Relaxed structures from a DFT study of these cases:
- the sublimation Ga2(C7H17N2)2Cl2H2(s) → Ga2(C7H17N2)2Cl2H2(g) (C7H17N2 has SMILES CN(C)CC(C)(C)C[NH-]); molecular crystal, 2 formula units per primitive cell
- the sublimation 1/2 Ga2(C7H17N2)2Cl2H2(s) → GaC7ClH18N2(g) (C7H17N2 has SMILES CN(C)CC(C)(C)C[NH-]); molecular crystal, 2 formula units per primitive cell
- solid Ga2(C7H17N2)2Cl2H2 (C7H17N2 has SMILES CN(C)CC(C)(C)C[NH-]); molecular crystal, 2 formula units per primitive cell
- gaseous Ga2(C7H17N2)2Cl2H2 (C7H17N2 has SMILES CN(C)CC(C)(C)C[NH-]); 2 formula units per primitive cell
- gaseous GaC7ClH18N2, the monomer of Ga2(C7H17N2)2Cl2H2 (C7H17N2 has SMILES CN(C)CC(C)(C)C[NH-]); 2 formula units per primitive cell

They can include metastable forms, forms that only their symmetry keeps from distorting, and reference structures, such as a clean host or a free molecule. Many lattices were held, and may come from another functional.

The crystal (Ga2(C7H17N2)2Cl2H2), relaxed in rev-vdW-DF2 with the lattice free:
{"group": "P2_1/c", "cell": {"a": 9.734, "b": 8.199, "c": 12.985, "beta": 91.96}, "sites": [["C", "4e", 0.1164, 0.6321, 0.1753], ["C", "4e", 0.1433, 0.0806, 0.0567], ["C", "4e", 0.1572, 0.1476, 0.6333], ["C", "4e", 0.2457, 0.2031, 0.1058], ["C", "4e", 0.2933, 0.0082, 0.7708], ["C", "4e", 0.3164, 0.1187, 0.1991], ["C", "4e", 0.3511, 0.2434, 0.0237], ["Cl", "4e", 0.2221, 0.6291, 0.931], ["Ga", "4e", 0.3893, 0.5949, 0.0556], ["H", "4e", 0.0403, 0.5964, 0.2328], ["H", "4e", 0.0636, 0.6472, 0.0998], ["H", "4e", 0.0656, 0.044, 0.1121], ["H", "4e", 0.0836, 0.1857, 0.6924], ["H", "4e", 0.088, 0.1343, 0.9893], ["H", "4e", 0.095, 0.1145, 0.5639], ["H", "4e", 0.1638, 0.7485, 0.1995], ["H", "4e", 0.1962, 0.5306, 0.5314], ["H", "4e", 0.2235, 0.0631, 0.8268], ["H", "4e", 0.2445, 0.1005, 0.2619], ["H", "4e", 0.2956, 0.2128, 0.4533], ["H", "4e", 0.3219, 0.6143, 0.2987], ["H", "4e", 0.353, 0.5028, 0.6759], ["H", "4e", 0.3864, 0.0832, 0.7678], ["H", "4e", 0.4029, 0.128, 0.0025], ["H", "4e", 0.4059, 0.1853, 0.2317], ["H", "4e", 0.4259, 0.7359, 0.1338], ["H", "4e", 0.4945, 0.6668, 0.8797], ["N", "4e", 0.2242, 0.5063, 0.1685], ["N", "4e", 0.4551, 0.1331, 0.5528]]}

A free molecule (14 C, 2 Cl, 2 Ga, 36 H and 4 N atoms), relaxed in rev-vdW-DF2:
58
pbc="F F F"
H -2.228 -2.73 -4.073
H -0.718 -2.405 -3.197
H -1.139 -1.425 -4.606
H -3.965 -0.771 -4.309
H -2.649 0.395 -4.584
H -3.808 0.661 -3.256
H 2.228 2.73 4.073
H 0.718 2.405 3.197
H 1.139 1.425 4.606
H 3.965 0.771 4.309
H 2.649 -0.395 4.584
H 3.808 -0.661 3.256
H -4.335 -1.561 0.572
H -3.418 -2.944 1.227
H -4.558 -3.202 -0.138
H -1.12 -3.308 -1.492
H -2.699 -4.156 -1.52
H -1.78 -3.98 0.012
H 4.335 1.561 -0.572
H 3.418 2.944 -1.227
H 4.558 3.202 0.138
H 1.12 3.308 1.492
H 2.699 4.156 1.52
H 1.78 3.98 -0.012
H -3.9 -0.718 -1.42
H -3.957 -2.24 -2.348
H 3.9 0.718 1.42
H 3.957 2.24 2.348
H -0.783 0.594 -3.045
H -1.928 0.896 -1.724
H 0.783 -0.594 3.045
H 1.928 -0.896 1.724
H 0.126 -1.222 -1.653
H -0.126 1.222 1.653
H -0.868 -2.127 1.442
H 0.868 2.127 -1.442
Cl -2.723 0.645 0.992
Cl 2.723 -0.645 -0.992
C -1.559 -1.929 -3.72
C -3.243 -0.108 -3.806
C 1.559 1.929 3.72
C 3.243 0.108 3.806
C -2.323 -0.907 -2.861
C 2.323 0.907 2.861
C -3.828 -2.497 0.31
C -2.045 -3.482 -0.931
C 3.828 2.497 -0.31
C 2.045 3.482 0.931
C -3.276 -1.535 -1.816
C 3.276 1.535 1.816
C -1.345 0.104 -2.225
C 1.345 -0.104 2.225
N -2.723 -2.216 -0.623
N 2.723 2.216 0.623
N -0.399 -0.443 -1.241
N 0.399 0.443 1.241
Ga -1.114 -0.865 0.55
Ga 1.114 0.865 -0.55

A free molecule (7 C, 1 Cl, 1 Ga, 18 H and 2 N atoms), relaxed in rev-vdW-DF2:
29
pbc="F F F"
H 1.073 1.494 -2.133
H 0.608 -2.342 -1.027
H 1.309 -0.868 -1.75
H 0.023 -1.741 -2.596
H -2.036 -2.312 -0.634
H -2.288 -1.428 -2.158
H -2.879 -0.738 -0.626
H -1.049 0.624 -2.682
H -1.709 1.316 -1.191
H -0.562 1.015 2.814
H 1.201 1.045 3.095
H 0.324 -0.524 3.132
H 2.191 -0.345 -0.058
H 1.856 -1.403 1.352
H 2.68 0.176 1.573
H -1.439 0.078 0.991
H -0.525 -1.452 1.069
H 2.098 2.84 0.682
Cl -1.074 3.145 1.148
N 0.318 1.691 -1.481
C 0.375 -1.429 -1.6
C -2.057 -1.307 -1.088
C -0.824 0.804 -1.613
C -0.709 -0.583 -0.918
C 0.376 0.47 2.651
C 1.91 -0.357 0.999
C -0.541 -0.439 0.614
N 0.613 0.325 1.196
Ga 0.735 2.246 0.239

A free molecule (7 C, 1 Cl, 1 Ga, 18 H and 2 N atoms), relaxed in rev-vdW-DF2:
29
pbc="F F F"
H 2.224 1.273 1.849
H 1.841 1.228 -2.244
H 0.974 -0.312 -2.442
H 2.125 -0.081 -1.086
H -0.992 1.534 -2.563
H 0.105 2.811 -1.991
H -1.385 2.452 -1.082
H 1.544 2.457 0.006
H 0.004 2.294 0.881
H -2.464 -1.176 1.351
H -1.522 -2.666 1.641
H -2.177 -2.336 0.001
H 0.149 -2.508 -0.946
H 0.571 -2.966 0.738
H 1.464 -1.648 -0.066
H -1.67 0.481 0.075
H -1.238 -0.557 -1.312
H 0.816 -1.464 3.208
Cl -1.457 0.801 3.032
N 1.5 0.799 1.311
C 1.353 0.406 -1.696
C -0.563 2.001 -1.662
C 0.822 1.716 0.396
C 0.223 0.977 -0.823
C -1.747 -1.878 0.909
C 0.485 -2.126 0.035
C -0.84 -0.067 -0.4
N -0.495 -1.156 0.574
Ga 0.349 -0.292 2.304
